Relaxed surfaces of Cu26Na3 (P4/mmm)

Miller indices refer to the conventional cell with roughly a = 3.5 Å, c = 32.3 Å. A slab's termination, or an adsorbate's site, needn't be the most stable one. Unless it was free, the lattice is the bulk crystal's, which may come from another functional.

A (001) slab (26 Cu and 3 Na atoms), relaxed in r2SCAN+rVV10 with the first 22 atoms held:
29
Lattice="3.5323 0 0 0 3.5323 0 0 0 44.1081" pbc="T T F"
Cu 1.766 0 12.726
Cu 0 1.766 12.726
Cu 0 0 14.506
Cu 1.766 1.766 14.505
Cu 1.766 0 16.308
Cu 0 1.766 16.308
Cu 0 0 18.112
Cu 1.766 1.766 18.111
Cu 1.766 0 19.912
Cu 0 1.766 19.912
Cu 0 0 21.714
Cu 1.766 1.766 21.714
Cu 1.766 0 23.514
Cu 0 1.766 23.514
Cu 0 0 25.315
Cu 1.766 1.766 25.315
Cu 1.766 0 27.117
Cu 0 1.766 27.117
Cu 0 0 28.917
Cu 1.766 1.766 28.918
Cu 1.766 0 30.72
Cu 0 1.766 30.72
Na 1.766 1.766 7.445
Na 0 0 10.328
Cu 0 0 32.523
Cu 1.766 1.766 32.525
Cu 1.766 0 34.305
Cu 0 1.766 34.305
Na 0 0 36.653

A (101) slab (78 Cu and 9 Na atoms), relaxed in r2SCAN+rVV10 with the first 36 atoms held:
87
Lattice="3.5323 0 0 0 32.4019 0 0 0 26.2115" pbc="T T F"
Cu 0 3.003 10.996
Cu 1.766 4.793 11.192
Cu 1.766 20.907 11.182
Cu 0 6.585 11.388
Cu 0 22.677 11.376
Cu 1.766 8.378 11.585
Cu 1.766 24.469 11.573
Cu 0 10.147 11.779
Cu 0 26.262 11.77
Cu 1.766 28.051 11.966
Cu 0 29.842 12.162
Na 1.766 15.431 12.358
Cu 1.766 31.632 12.358
Cu 0 1.019 12.555
Cu 1.766 2.811 12.751
Cu 0 4.6 12.947
Cu 0 20.715 12.938
Cu 1.766 6.393 13.144
Cu 1.766 22.483 13.132
Cu 0 8.185 13.341
Cu 0 24.276 13.329
Cu 1.766 9.954 13.535
Cu 1.766 26.068 13.525
Cu 0 27.858 13.721
Na 0 12.335 13.796
Cu 1.766 29.649 13.918
Cu 0 31.439 14.114
Cu 1.766 0.827 14.31
Na 0 18.142 14.433
Cu 0 2.618 14.507
Cu 1.766 4.408 14.703
Cu 1.766 20.522 14.694
Cu 0 6.2 14.9
Cu 0 22.292 14.888
Cu 1.766 7.993 15.096
Cu 1.766 24.084 15.084
Na 0 19.142 7.286
Cu 1.766 21.429 7.801
Cu 0 23.133 7.898
Cu 1.766 24.895 8.079
Cu 0 26.669 8.269
Cu 1.766 28.453 8.467
Cu 0 30.234 8.662
Na 1.766 15.886 8.767
Cu 1.766 32.023 8.862
Cu 0 1.412 9.064
Cu 1.766 3.195 9.27
Cu 0 21.14 9.439
Cu 0 4.982 9.467
Cu 1.766 22.933 9.645
Cu 1.766 6.759 9.663
Cu 0 8.527 9.848
Cu 0 24.7 9.807
Cu 1.766 26.477 9.999
Cu 1.766 10.228 10.104
Na 0 12.606 10.104
Cu 0 28.258 10.19
Cu 1.766 30.043 10.386
Cu 0 31.829 10.584
Cu 1.766 1.215 10.782
Na 0 18.538 10.855
Cu 0 9.752 15.29
Cu 0 25.879 15.293
Cu 1.766 27.669 15.498
Cu 0 29.453 15.694
Na 1.766 15.04 15.947
Cu 1.766 31.24 15.89
Cu 0 0.625 16.085
Cu 1.766 2.406 16.282
Cu 0 20.449 16.381
Cu 0 4.187 16.472
Cu 1.766 22.154 16.621
Cu 1.766 5.959 16.658
Cu 0 7.734 16.837
Cu 0 23.909 16.814
Cu 1.766 9.517 17.04
Cu 1.766 25.687 17.013
Cu 0 27.476 17.218
Na 0 11.874 17.399
Cu 1.766 29.263 17.419
Cu 0 31.05 17.614
Cu 1.766 0.432 17.812
Cu 0 2.212 18.007
Cu 1.766 3.99 18.203
Cu 0 5.759 18.394
Cu 1.766 7.503 18.57
Cu 0 9.199 18.703

A (117) slab (130 Cu and 15 Na atoms), relaxed in r2SCAN+rVV10:
145
Lattice="4.9955 0 0 2.4977 36.6483 0 0 0 26.4776" pbc="T T F"
Na 4.995 11.205 7.036
Cu 1.243 8.725 7.92
Cu 3.748 8.725 7.919
Cu 2.496 6.65 8.038
Cu 4.994 6.648 8.039
Cu 1.248 4.526 8.18
Cu 3.746 4.526 8.18
Cu 2.497 2.383 8.331
Cu 4.995 2.383 8.331
Na 2.498 14.09 8.324
Cu 1.248 0.236 8.496
Cu 3.745 0.236 8.495
Cu 2.497 34.734 8.683
Cu 4.994 34.734 8.682
Cu 3.746 32.587 8.878
Cu 6.244 32.587 8.878
Cu 2.498 30.441 9.072
Cu 4.995 30.441 9.072
Cu 3.747 28.294 9.267
Cu 6.245 28.294 9.267
Cu 2.498 26.148 9.462
Cu 4.996 26.149 9.462
Na 4.997 17.107 9.68
Cu 3.748 24.004 9.659
Cu 6.244 24.004 9.659
Na 2.497 10.45 9.827
Cu 2.499 21.87 9.849
Cu 4.996 21.866 9.847
Cu 1.254 7.61 10.042
Cu 3.739 7.61 10.041
Cu 3.743 19.752 10.117
Cu 6.249 19.752 10.117
Cu 2.496 5.458 10.184
Cu 4.994 5.465 10.185
Cu 1.247 3.298 10.324
Cu 3.746 3.298 10.324
Cu 2.497 1.135 10.482
Cu 4.994 1.135 10.482
Na 4.995 13.053 10.717
Cu 3.746 35.633 10.666
Cu 6.243 35.633 10.666
Cu 2.498 33.485 10.86
Cu 4.995 33.485 10.86
Cu 3.746 31.337 11.057
Cu 6.244 31.337 11.057
Cu 2.498 29.187 11.249
Cu 4.995 29.188 11.25
Cu 3.747 27.036 11.445
Cu 6.244 27.036 11.445
Cu 2.498 24.886 11.643
Cu 4.996 24.885 11.643
Cu 3.748 22.732 11.841
Cu 6.245 22.732 11.841
Na 2.499 15.681 11.988
Cu 2.499 20.571 12.049
Cu 4.996 20.57 12.046
Cu 1.246 6.405 12.168
Cu 3.746 6.405 12.168
Na 4.995 9.155 12.202
Cu 3.75 18.384 12.179
Cu 6.243 18.384 12.179
Cu 2.496 4.24 12.319
Cu 4.994 4.237 12.316
Cu 1.247 2.056 12.463
Cu 3.745 2.056 12.463
Cu 2.496 36.543 12.652
Cu 4.994 36.543 12.653
Cu 3.746 34.393 12.848
Cu 6.244 34.393 12.848
Cu 2.497 32.244 13.045
Cu 4.995 32.244 13.046
Na 2.498 11.77 13.239
Cu 3.747 30.094 13.239
Cu 6.244 30.094 13.239
Cu 2.498 27.945 13.432
Cu 4.996 27.945 13.433
Cu 3.747 25.796 13.63
Cu 6.245 25.796 13.63
Cu 2.499 23.646 13.825
Cu 4.997 23.646 13.825
Cu 3.748 21.485 14.015
Cu 6.246 21.485 14.015
Cu 2.499 19.301 14.158
Cu 4.997 19.304 14.161
Cu 1.245 5.157 14.299
Cu 3.748 5.157 14.299
Na 4.996 14.386 14.275
Cu 1.25 17.135 14.31
Cu 3.749 17.135 14.309
Cu 2.497 2.97 14.429
Cu 4.994 2.97 14.431
Na 2.497 7.859 14.489
Cu 1.248 0.808 14.637
Cu 3.746 0.808 14.637
Cu 2.497 35.304 14.835
Cu 4.995 35.303 14.835
Cu 3.746 33.153 15.033
Cu 6.244 33.153 15.033
Cu 2.498 31.001 15.228
Cu 4.995 31.002 15.228
Cu 3.747 28.852 15.421
Cu 6.245 28.852 15.421
Cu 2.498 26.704 15.617
Cu 4.996 26.704 15.617
Na 4.995 10.488 15.76
Cu 3.747 24.556 15.812
Cu 6.245 24.556 15.812
Cu 2.499 22.405 15.995
Cu 4.997 22.406 15.996
Cu 3.748 20.242 16.153
Cu 6.245 20.242 16.153
Cu 2.499 18.082 16.294
Cu 4.997 18.076 16.293
Cu 1.252 3.789 16.361
Cu 3.741 3.789 16.361
Cu 1.257 15.931 16.436
Cu 3.741 15.931 16.436
Cu 2.497 1.671 16.628
Cu 4.995 1.675 16.63
Na 2.498 13.09 16.651
Na 4.994 6.434 16.798
Cu 3.746 36.185 16.818
Cu 6.244 36.185 16.819
Cu 2.497 34.04 17.016
Cu 4.995 34.041 17.016
Cu 3.746 31.895 17.211
Cu 6.244 31.895 17.211
Cu 2.498 29.748 17.406
Cu 4.995 29.748 17.406
Cu 3.747 27.602 17.6
Cu 6.245 27.602 17.6
Cu 2.499 25.455 17.795
Cu 4.996 25.455 17.795
Cu 3.748 23.305 17.982
Cu 6.246 23.305 17.982
Cu 2.499 21.158 18.147
Cu 4.996 21.158 18.147
Na 2.498 9.451 18.154
Cu 3.748 19.015 18.298
Cu 6.245 19.015 18.298
Cu 2.499 16.891 18.439
Cu 4.997 16.893 18.439
Cu 1.247 14.815 18.558
Cu 3.753 14.815 18.557
Na 4.996 12.335 19.442

A (117) slab (130 Cu and 15 Na atoms), relaxed in r2SCAN+rVV10:
145
Lattice="4.9955 0 0 2.4977 36.6483 0 0 0 25.6117" pbc="T T F"
Na 2.496 16.027 7.139
Cu 2.497 20.737 7.352
Cu 4.995 20.746 7.352
Cu 3.752 18.633 7.548
Cu 6.237 18.633 7.548
Cu 1.249 2.137 7.826
Cu 3.746 2.137 7.826
Cu 2.498 0.01 7.902
Cu 4.995 0.01 7.903
Na 2.495 11.944 8.03
Cu 3.746 34.512 8.059
Cu 6.244 34.512 8.059
Cu 2.497 32.365 8.241
Cu 4.995 32.365 8.242
Cu 3.746 30.221 8.442
Cu 6.244 30.221 8.442
Cu 2.497 28.08 8.642
Cu 4.995 28.08 8.642
Cu 3.746 25.938 8.827
Cu 6.244 25.938 8.827
Na 2.498 7.753 8.914
Cu 2.497 23.794 8.978
Cu 4.995 23.794 8.978
Cu 3.745 21.684 9.225
Cu 6.244 21.684 9.225
Na 4.995 14.557 9.43
Cu 2.497 19.475 9.479
Cu 4.995 19.478 9.482
Cu 1.25 17.267 9.598
Cu 3.745 17.268 9.598
Cu 2.497 3.126 9.714
Cu 4.995 3.127 9.715
Cu 1.252 5.205 9.671
Cu 3.743 5.204 9.67
Cu 1.248 0.936 9.917
Cu 3.746 0.936 9.917
Cu 4.995 35.417 10.05
Cu 2.497 35.416 10.05
Cu 3.746 33.258 10.225
Cu 6.244 33.258 10.224
Na 4.995 10.48 10.323
Cu 2.497 31.109 10.424
Cu 4.995 31.108 10.424
Cu 3.746 28.962 10.631
Cu 6.244 28.962 10.631
Cu 2.497 26.809 10.816
Cu 4.995 26.809 10.816
Cu 3.747 24.65 10.987
Cu 6.244 24.65 10.987
Cu 2.497 22.513 11.22
Cu 4.995 22.512 11.219
Cu 3.746 20.364 11.428
Cu 6.244 20.364 11.428
Na 2.497 13.265 11.606
Cu 2.498 18.175 11.578
Cu 4.996 18.173 11.577
Na 4.995 6.814 11.716
Cu 1.249 16.009 11.73
Cu 3.746 16.01 11.73
Cu 1.243 3.986 11.757
Cu 3.749 3.986 11.756
Cu 4.995 1.847 11.895
Cu 2.497 1.852 11.896
Cu 3.746 36.324 12.045
Cu 6.244 36.324 12.045
Cu 2.497 34.158 12.204
Cu 4.995 34.158 12.203
Cu 3.747 32.007 12.412
Cu 6.244 32.007 12.412
Cu 2.498 29.867 12.625
Cu 4.995 29.866 12.625
Na 2.498 9.387 12.806
Cu 3.747 27.711 12.806
Cu 6.244 27.711 12.806
Cu 2.498 25.556 12.987
Cu 4.996 25.556 12.987
Cu 3.746 23.415 13.2
Cu 6.244 23.415 13.2
Cu 2.498 21.265 13.409
Cu 4.996 21.265 13.408
Cu 3.747 19.098 13.567
Cu 6.245 19.098 13.567
Cu 2.498 16.922 13.715
Cu 4.996 16.927 13.716
Cu 1.25 2.764 13.882
Cu 3.746 2.765 13.882
Na 4.996 11.96 13.896
Cu 1.246 14.788 13.856
Cu 3.752 14.788 13.855
Cu 2.498 0.599 14.033
Cu 4.995 0.601 14.035
Na 2.498 5.51 14.006
Cu 3.747 35.058 14.183
Cu 6.244 35.058 14.183
Cu 2.498 32.91 14.392
Cu 4.996 32.91 14.392
Cu 3.747 30.773 14.625
Cu 6.244 30.773 14.625
Cu 2.498 28.613 14.796
Cu 4.996 28.614 14.796
Cu 3.748 26.46 14.981
Cu 6.245 26.46 14.981
Cu 2.498 24.314 15.187
Cu 4.996 24.313 15.188
Na 4.996 8.295 15.288
Cu 3.747 22.164 15.387
Cu 6.245 22.164 15.387
Cu 2.498 20.006 15.562
Cu 4.996 20.007 15.562
Cu 1.25 17.838 15.695
Cu 3.747 17.838 15.695
Cu 1.253 13.57 15.942
Cu 3.744 13.57 15.941
Cu 2.498 15.648 15.898
Cu 4.996 15.647 15.897
Cu 1.25 1.507 16.014
Cu 3.746 1.507 16.014
Cu 2.498 35.945 16.13
Cu 4.996 35.947 16.133
Na 4.995 4.217 16.182
Cu 3.748 33.739 16.387
Cu 6.244 33.739 16.387
Cu 2.498 31.628 16.633
Cu 4.996 31.628 16.633
Na 2.498 11.021 16.698
Cu 3.747 29.484 16.784
Cu 6.245 29.484 16.785
Cu 2.499 27.343 16.969
Cu 4.996 27.343 16.97
Cu 3.747 25.201 17.17
Cu 6.245 25.202 17.169
Cu 2.498 23.058 17.37
Cu 4.996 23.058 17.37
Na 2.501 6.83 17.582
Cu 3.747 20.91 17.552
Cu 6.245 20.911 17.552
Cu 2.498 18.765 17.709
Cu 4.996 18.764 17.709
Cu 1.249 16.637 17.786
Cu 3.746 16.637 17.786
Cu 1.243 0.141 18.064
Cu 3.754 0.141 18.063
Cu 2.498 34.677 18.26
Cu 4.996 34.686 18.26
Na 2.499 2.747 18.473

A (102) slab (78 Cu and 9 Na atoms), relaxed in r2SCAN+rVV10 with the first 46 atoms held:
87
Lattice="3.5323 0 0 0 32.9745 0 0 0 28.5817" pbc="T T F"
Cu 1.766 5.525 11.778
Cu 0 21.905 11.755
Na 1.766 14.595 11.96
Cu 0 31.083 11.96
Cu 1.766 23.665 12.141
Cu 0 7.286 12.165
Cu 1.766 32.841 12.345
Cu 1.766 9.024 12.546
Cu 0 25.427 12.527
Cu 0 1.627 12.731
Cu 1.766 27.185 12.913
Cu 1.766 3.386 13.117
Na 0 11.364 13.059
Cu 0 19.788 13.099
Cu 0 28.946 13.299
Cu 0 5.147 13.504
Cu 1.766 21.525 13.48
Cu 1.766 30.704 13.685
Cu 1.766 6.908 13.89
Cu 0 23.287 13.866
Cu 0 32.463 14.071
Cu 0 8.646 14.271
Na 0 17.07 14.311
Cu 1.766 25.048 14.252
Cu 1.766 1.248 14.457
Cu 0 26.807 14.638
Cu 0 3.007 14.842
Cu 1.766 19.409 14.824
Cu 1.766 28.567 15.024
Cu 1.766 4.768 15.229
Cu 0 21.148 15.205
Na 1.766 13.838 15.41
Cu 0 30.326 15.41
Cu 0 6.529 15.615
Cu 1.766 22.909 15.591
Cu 1.766 32.085 15.796
Cu 1.766 8.268 15.996
Cu 0 24.67 15.978
Cu 0 0.87 16.182
Cu 1.766 26.429 16.363
Na 0 10.607 16.509
Cu 0 19.031 16.549
Cu 1.766 2.629 16.568
Cu 0 28.189 16.749
Cu 1.766 20.768 16.93
Cu 0 4.39 16.954
Na 0 19.099 7.092
Cu 1.766 21.074 8.069
Cu 0 22.745 8.344
Cu 1.766 24.469 8.712
Cu 0 26.21 9.089
Cu 1.766 27.962 9.478
Cu 0 20.583 9.657
Cu 0 29.712 9.867
Cu 1.766 22.354 10.066
Cu 1.766 31.465 10.265
Cu 0 24.09 10.411
Cu 0 0.243 10.654
Na 0 17.87 10.776
Cu 1.766 25.832 10.791
Cu 1.766 1.998 11.041
Cu 0 27.58 11.17
Cu 0 3.763 11.425
Cu 1.766 20.183 11.379
Cu 1.766 29.331 11.557
Cu 1.766 29.94 17.152
Cu 1.766 6.122 17.332
Cu 0 22.534 17.285
Cu 0 31.694 17.539
Cu 0 7.863 17.716
Cu 1.766 24.296 17.67
Cu 1.766 0.468 17.925
Cu 0 26.056 18.055
Cu 0 2.217 18.303
Cu 1.766 27.806 18.446
Cu 1.766 3.952 18.681
Cu 0 29.559 18.842
Na 1.766 12.989 18.872
Cu 0 5.696 19.044
Cu 1.766 31.314 19.234
Cu 1.766 7.447 19.424
Cu 0 0.09 19.62
Cu 1.766 1.833 20.007
Na 0 9.758 20.029
Cu 0 3.57 20.386
Cu 1.766 5.289 20.744
Cu 0 6.963 21.048

A (112) slab (130 Cu and 15 Na atoms), relaxed in r2SCAN+rVV10 with the first 51 atoms held:
145
Lattice="4.9955 0 0 0 32.5939 0 0 0 27.0145" pbc="T T F"
Cu 0 1.013 11.388
Cu 2.498 1.014 11.388
Cu 1.249 10.087 11.532
Cu 3.747 10.087 11.532
Na 2.498 18.418 11.56
Cu 1.249 28.077 11.794
Cu 3.747 28.077 11.794
Cu 0 4.573 11.94
Cu 2.498 4.574 11.94
Cu 0 22.542 12.2
Cu 2.498 22.543 12.2
Cu 1.249 31.637 12.346
Cu 3.747 31.637 12.346
Cu 0 8.137 12.493
Cu 2.498 8.138 12.493
Cu 0 26.106 12.752
Cu 2.498 26.107 12.753
Cu 1.249 2.603 12.899
Cu 3.747 2.603 12.899
Na 0 12.262 13.133
Cu 1.249 20.593 13.161
Cu 3.747 20.593 13.161
Cu 0 29.666 13.305
Cu 2.498 29.666 13.305
Cu 1.249 6.164 13.451
Cu 3.747 6.164 13.451
Na 2.498 15.149 13.581
Cu 1.249 24.133 13.71
Cu 3.747 24.133 13.71
Cu 0 0.631 13.857
Cu 2.498 0.631 13.856
Cu 1.249 9.704 14
Cu 3.747 9.704 14
Na 0 18.035 14.028
Cu 1.249 27.694 14.263
Cu 3.747 27.694 14.263
Cu 0 4.191 14.409
Cu 2.498 4.19 14.409
Cu 0 22.16 14.668
Cu 2.498 22.159 14.668
Cu 1.249 31.254 14.815
Cu 3.747 31.254 14.815
Cu 0 7.755 14.961
Cu 2.498 7.754 14.961
Cu 0 25.724 15.221
Cu 2.498 25.723 15.221
Cu 1.249 2.22 15.367
Cu 3.747 2.22 15.367
Na 2.498 11.879 15.601
Cu 1.249 20.21 15.629
Cu 3.747 20.21 15.629
Na 0 11.652 6.873
Cu 1.249 32.404 7.504
Cu 3.747 32.404 7.504
Cu 2.498 8.877 7.633
Cu 0 8.831 7.658
Cu 0 26.897 7.906
Cu 2.498 26.897 7.906
Cu 1.249 3.372 8.024
Cu 3.747 3.372 8.024
Cu 0 30.44 8.348
Cu 2.498 30.441 8.348
Na 2.498 15.808 8.382
Cu 1.254 21.458 8.381
Cu 3.741 21.458 8.381
Cu 1.254 6.889 8.486
Cu 3.741 6.889 8.486
Cu 1.249 24.94 8.761
Cu 3.746 24.94 8.761
Cu 0 1.426 8.872
Cu 2.498 1.426 8.872
Na 0 18.864 8.924
Cu 1.247 10.373 9.11
Cu 3.748 10.373 9.11
Cu 1.249 28.511 9.273
Cu 3.746 28.511 9.273
Cu 0 4.969 9.414
Cu 2.498 4.965 9.417
Cu 0 23.018 9.715
Cu 2.498 23.021 9.721
Cu 1.249 32.028 9.892
Cu 3.747 32.028 9.892
Cu 0 8.447 10.065
Cu 2.498 8.45 10.053
Cu 0 26.515 10.296
Cu 2.498 26.515 10.297
Cu 1.248 2.989 10.442
Cu 3.747 2.989 10.442
Na 2.498 12.651 10.402
Cu 1.247 21.001 10.726
Cu 3.749 21.001 10.726
Cu 0 30.042 10.833
Cu 2.498 30.043 10.833
Cu 1.25 6.504 10.985
Cu 3.746 6.504 10.985
Na 0 15.531 10.982
Cu 1.248 24.533 11.252
Cu 3.748 24.533 11.252
Cu 0 29.296 15.778
Cu 2.498 29.296 15.778
Cu 1.248 5.766 15.908
Cu 3.748 5.766 15.908
Na 0 14.763 16.183
Cu 1.25 23.788 16.174
Cu 3.746 23.788 16.174
Cu 0 0.239 16.315
Cu 2.498 0.238 16.315
Cu 1.247 9.299 16.435
Cu 3.749 9.299 16.435
Cu 1.249 27.311 16.714
Cu 3.747 27.311 16.714
Na 2.498 17.645 16.755
Cu 0 3.785 16.864
Cu 2.498 3.786 16.863
Cu 0 21.844 17.096
Cu 2.498 21.841 17.107
Cu 1.249 30.841 17.338
Cu 3.747 30.841 17.338
Cu 0 7.285 17.444
Cu 2.498 7.282 17.438
Cu 0 25.32 17.741
Cu 2.498 25.325 17.739
Cu 1.249 1.796 17.885
Cu 3.747 1.796 17.885
Cu 1.247 19.918 18.052
Cu 3.748 19.918 18.052
Na 0 11.435 18.238
Cu 0 28.903 18.259
Cu 2.498 28.902 18.259
Cu 1.249 5.365 18.398
Cu 3.746 5.365 18.398
Cu 1.254 23.399 18.672
Cu 3.741 23.399 18.672
Cu 0 32.442 18.727
Cu 2.498 32.441 18.727
Cu 1.254 8.842 18.781
Cu 3.741 8.842 18.781
Na 2.498 14.5 18.79
Cu 1.249 26.94 19.105
Cu 3.747 26.94 19.105
Cu 0 3.41 19.255
Cu 2.498 3.41 19.255
Cu 2.498 21.412 19.529
Cu 0 21.459 19.504
Na 0 18.641 20.29

A (116) slab (130 Cu and 15 Na atoms), relaxed in r2SCAN+rVV10 with the first 53 atoms held:
145
Lattice="4.9955 0 0 0 35.5246 0 0 0 26.3426" pbc="T T F"
Cu 1.249 23.196 11.264
Cu 3.747 23.196 11.264
Cu 1.249 35.103 11.294
Cu 3.747 35.103 11.294
Cu 0 21.035 11.636
Cu 2.498 21.034 11.635
Cu 0 32.942 11.666
Cu 2.498 32.943 11.666
Na 0 9.846 11.939
Cu 1.249 18.894 12.017
Cu 3.747 18.894 12.017
Cu 1.249 30.783 12.039
Cu 3.747 30.783 12.039
Cu 1.249 7.147 12.061
Cu 3.747 7.147 12.061
Na 2.498 16.196 12.139
Cu 0 5.008 12.443
Cu 2.498 5.007 12.443
Cu 0 28.623 12.412
Cu 2.498 28.624 12.412
Cu 1.249 2.846 12.814
Cu 3.747 2.846 12.814
Cu 1.249 26.463 12.784
Cu 3.747 26.463 12.784
Cu 0 0.683 13.186
Cu 2.498 0.684 13.186
Na 2.498 12.494 13.171
Cu 0 24.304 13.157
Cu 2.498 24.304 13.156
Cu 1.249 22.142 13.528
Cu 3.747 22.142 13.528
Cu 1.249 34.049 13.559
Cu 3.747 34.049 13.559
Cu 0 19.98 13.9
Cu 2.498 19.981 13.9
Cu 0 31.889 13.931
Cu 2.498 31.888 13.931
Na 2.498 8.792 14.204
Cu 1.249 6.094 14.326
Cu 3.747 6.094 14.326
Cu 1.249 17.84 14.282
Cu 3.747 17.84 14.282
Cu 1.249 29.729 14.304
Cu 3.747 29.729 14.304
Na 0 15.142 14.403
Cu 0 3.953 14.707
Cu 2.498 3.954 14.708
Cu 0 27.57 14.676
Cu 2.498 27.57 14.676
Cu 1.249 25.41 15.049
Cu 3.747 25.41 15.049
Cu 1.249 1.792 15.079
Cu 3.747 1.792 15.079
Na 0 11.605 6.895
Cu 1.249 32.851 7.607
Cu 3.747 32.851 7.607
Cu 1.248 9.073 7.663
Cu 3.748 9.073 7.663
Cu 0 7.001 7.948
Cu 2.498 7.001 7.95
Cu 0 30.725 7.901
Cu 2.498 30.725 7.902
Cu 1.249 4.891 8.296
Cu 3.747 4.891 8.296
Na 2.498 14.512 8.314
Cu 1.249 28.588 8.268
Cu 3.747 28.588 8.268
Cu 0 26.445 8.632
Cu 2.498 26.444 8.632
Cu 0 2.772 8.665
Cu 2.498 2.773 8.665
Cu 1.249 0.647 9.006
Cu 3.747 0.647 9.006
Cu 1.248 24.304 9
Cu 3.747 24.304 9
Cu 0 22.168 9.352
Cu 2.498 22.173 9.353
Cu 0 34.053 9.362
Cu 2.498 34.054 9.361
Na 2.498 10.9 9.576
Na 0 17.403 9.661
Cu 1.253 20.068 9.792
Cu 3.743 20.068 9.792
Cu 1.249 31.856 9.798
Cu 3.746 31.856 9.798
Cu 1.252 8.136 9.855
Cu 3.743 8.136 9.855
Cu 0 6.007 10.193
Cu 2.498 6.002 10.193
Cu 0 29.685 10.154
Cu 2.498 29.684 10.154
Cu 1.249 27.522 10.521
Cu 3.747 27.522 10.521
Cu 1.248 3.864 10.559
Cu 3.747 3.864 10.559
Na 0 13.577 10.731
Cu 0 1.715 10.919
Cu 2.498 1.715 10.919
Cu 0 25.362 10.895
Cu 2.498 25.362 10.894
Cu 0 23.268 15.415
Cu 2.498 23.267 15.415
Cu 2.498 35.15 15.447
Cu 0 35.15 15.446
Na 0 11.412 15.613
Cu 1.248 21.125 15.784
Cu 3.747 21.125 15.784
Cu 1.249 32.987 15.819
Cu 3.747 32.987 15.819
Cu 0 18.983 16.149
Cu 2.498 18.988 16.15
Cu 0 30.811 16.172
Cu 2.498 30.812 16.172
Cu 1.252 16.855 16.49
Cu 3.743 16.855 16.49
Cu 1.253 4.918 16.551
Cu 3.743 4.918 16.551
Cu 1.249 28.607 16.61
Cu 3.746 28.607 16.61
Na 0 7.587 16.675
Na 2.498 14.09 16.769
Cu 0 2.82 16.99
Cu 2.498 2.815 16.989
Cu 0 26.482 16.957
Cu 2.498 26.482 16.957
Cu 1.248 0.686 17.341
Cu 3.747 0.686 17.341
Cu 1.249 24.35 17.31
Cu 3.746 24.35 17.31
Cu 0 22.226 17.676
Cu 2.498 22.226 17.676
Cu 0 34.073 17.707
Cu 2.498 34.074 17.707
Na 2.498 10.476 18.03
Cu 1.249 20.105 18.045
Cu 3.747 20.105 18.045
Cu 1.249 31.938 18.067
Cu 3.747 31.938 18.067
Cu 0 17.994 18.395
Cu 2.498 17.994 18.393
Cu 0 29.813 18.361
Cu 2.498 29.813 18.361
Cu 1.248 15.92 18.682
Cu 3.748 15.92 18.682
Na 0 13.385 19.444
